Relaxed structures: Fm-3m Pt(111) on Pbca HfO2(011)

8 cells of Pt(111) on 1 of HfO2(011), with [1-21] along [100]; the film is strained by +4.5% and +1.1% in the plane and −3.4% along its normal. The learned potential PET-MAD placed the film on the substrate, for up to three pairs of terminations. DFT then relaxed up to 6 Å on each side of the interface, with the rest of the substrate held and the rest of the film rigid, and the same atoms of each slab alone.

The interface (Hf32O64Pt48), relaxed in r2SCAN+rVV10:
144
Lattice="5.037 0 0 0 11.2489 0 0 0 44.8" pbc="T T F"
O 0.531 0.666 6.959
O 2.388 6.559 7.099
O 2.559 3.293 7.746
Hf 1.381 4.963 7.662
Hf 4.285 10.659 7.751
O 0.095 3.296 7.864
O 0.124 8.842 7.897
O 2.68 9.297 8.039
O 4.642 5.66 8.306
Hf 3.68 7.471 8.347
Hf 1.297 1.777 8.447
O 3.07 0.688 8.671
Hf 3.849 3.843 9.339
O 0.369 11.083 9.44
O 2.065 5.073 9.497
Hf 1.353 9.248 9.643
O 2.563 7.576 10.123
O 0.026 7.657 10.108
O 0.064 2.301 10.202
O 2.558 2.433 10.379
O 3.097 10.027 10.633
Hf 3.752 0.721 10.691
O 4.475 5.002 10.97
Hf 1.214 6.138 11.038
Hf 3.833 8.391 11.725
O 0.644 9.457 11.716
Hf 1.23 2.569 12.04
O 1.879 4.489 12.153
O 2.506 0.842 12.355
O 5.025 0.785 12.463
O 2.506 6.882 12.572
O 5.025 6.825 12.681
O 4.375 3.171 12.899
Hf 3.749 5.109 12.979
O 3.181 9.522 13.279
Hf 1.288 10.563 13.303
Hf 3.749 1.519 14.043
O 1.856 2.561 14.066
Hf 1.288 6.974 14.367
O 0.662 8.912 14.446
O 0.012 5.258 14.665
O 2.531 5.201 14.773
O 0.012 0.049 14.882
O 2.531 11.241 14.991
O 3.181 7.588 15.209
Hf 3.807 9.525 15.288
O 4.375 2.689 15.589
Hf 1.23 3.731 15.613
Hf 3.807 5.936 16.353
O 0.662 6.977 16.376
Hf 1.23 0.142 16.677
O 1.856 2.079 16.756
O 2.506 9.674 16.975
O 5.025 9.617 17.083
O 2.506 4.465 17.192
O 5.025 4.408 17.301
O 4.375 0.755 17.519
Hf 3.749 2.692 17.598
O 3.181 7.105 17.899
Hf 1.288 8.147 17.922
O 1.856 0.144 18.686
Hf 3.749 10.352 18.663
Hf 1.288 4.558 18.987
O 0.662 6.495 19.066
O 0.012 2.841 19.285
O 2.531 2.785 19.393
O 0.012 8.881 19.502
O 2.541 8.813 19.611
O 3.161 5.178 19.842
Hf 3.811 7.101 19.913
O 4.391 0.233 20.223
Hf 1.222 1.29 20.223
Hf 3.81 3.539 20.963
O 0.606 4.612 21.006
Hf 1.256 8.964 21.295
O 1.923 10.886 21.324
O 2.512 7.256 21.608
O 5.012 7.273 21.717
O 2.487 2.069 21.811
O 5.015 1.994 21.875
Hf 3.741 0.335 22.285
O 4.588 9.725 22.408
O 3.027 4.548 22.563
Hf 1.241 5.77 22.634
O 1.927 8.974 23.327
Hf 3.742 7.893 23.356
Hf 1.316 2.171 23.54
O 0.457 4.029 23.685
O 2.415 0.398 23.838
O 4.968 0.737 24.065
O 4.984 6.446 24.098
O 2.518 6.396 24.179
Hf 3.763 4.785 24.484
Hf 1.017 10.317 24.485
O 2.731 2.979 24.8
O 4.414 9.121 24.878
Pt 4.834 1.004 26.825
Pt 2.395 2.418 26.757
Pt 4.904 3.789 26.931
Pt 4.843 6.501 26.895
Pt 2.19 7.965 26.935
Pt 4.648 9.289 26.879
Pt 2.206 10.781 26.898
Pt 2.317 5.214 26.951
Pt 3.19 0.998 29.037
Pt 0.752 2.322 29.061
Pt 3.224 3.774 29.125
Pt 3.169 6.599 29.147
Pt 0.589 8.008 29.13
Pt 3.109 9.416 29.134
Pt 0.578 10.784 29.074
Pt 0.651 5.193 29.178
Pt 1.563 0.946 31.268
Pt 4.09 2.361 31.274
Pt 1.537 3.752 31.262
Pt 4.029 5.187 31.317
Pt 1.52 6.612 31.302
Pt 4.03 8.013 31.298
Pt 1.495 9.419 31.296
Pt 4.037 10.825 31.272
Pt 4.91 0.966 33.449
Pt 2.391 2.372 33.449
Pt 4.91 3.778 33.449
Pt 2.391 5.184 33.449
Pt 4.91 6.59 33.449
Pt 2.391 7.996 33.449
Pt 4.91 9.402 33.449
Pt 2.391 10.808 33.449
Pt 3.248 0.967 35.619
Pt 0.73 2.373 35.619
Pt 3.248 3.78 35.619
Pt 0.73 5.186 35.619
Pt 3.248 6.592 35.619
Pt 0.73 7.998 35.619
Pt 3.248 9.404 35.619
Pt 0.73 10.81 35.619
Pt 1.588 0.97 37.828
Pt 4.106 2.376 37.828
Pt 1.588 3.783 37.828
Pt 4.106 5.189 37.828
Pt 1.588 6.595 37.828
Pt 4.106 8.001 37.828
Pt 1.588 9.407 37.828
Pt 4.106 10.813 37.828

The strained slab of Fm-3m Pt(111) alone (Pt48), relaxed in r2SCAN+rVV10:
48
Lattice="5.037 0 0 0 11.2489 0 0 0 24" pbc="T T F"
Pt 4.804 0.969 6.557
Pt 2.285 2.375 6.556
Pt 4.806 3.78 6.557
Pt 2.288 5.187 6.557
Pt 4.802 6.593 6.557
Pt 2.284 7.999 6.557
Pt 4.805 9.406 6.557
Pt 2.287 10.811 6.557
Pt 3.167 0.966 8.767
Pt 0.649 2.372 8.768
Pt 3.168 3.778 8.767
Pt 0.648 5.184 8.767
Pt 3.165 6.59 8.768
Pt 0.646 7.996 8.768
Pt 3.166 9.403 8.768
Pt 0.648 10.809 8.767
Pt 1.521 0.964 10.929
Pt 4.04 2.37 10.929
Pt 1.522 3.777 10.929
Pt 4.039 5.183 10.929
Pt 1.52 6.589 10.929
Pt 4.038 7.995 10.929
Pt 1.521 9.401 10.929
Pt 4.039 10.807 10.929
Pt 4.897 0.964 13.087
Pt 2.379 2.37 13.087
Pt 4.897 3.776 13.087
Pt 2.379 5.182 13.087
Pt 4.897 6.588 13.087
Pt 2.379 7.994 13.087
Pt 4.897 9.4 13.087
Pt 2.379 10.806 13.087
Pt 3.236 0.966 15.257
Pt 0.718 2.372 15.257
Pt 3.236 3.778 15.257
Pt 0.718 5.184 15.257
Pt 3.236 6.59 15.257
Pt 0.718 7.996 15.257
Pt 3.236 9.402 15.257
Pt 0.718 10.808 15.257
Pt 1.576 0.969 17.465
Pt 4.094 2.375 17.465
Pt 1.576 3.781 17.465
Pt 4.094 5.187 17.465
Pt 1.576 6.593 17.465
Pt 4.094 7.999 17.465
Pt 1.576 9.405 17.465
Pt 4.094 10.811 17.465
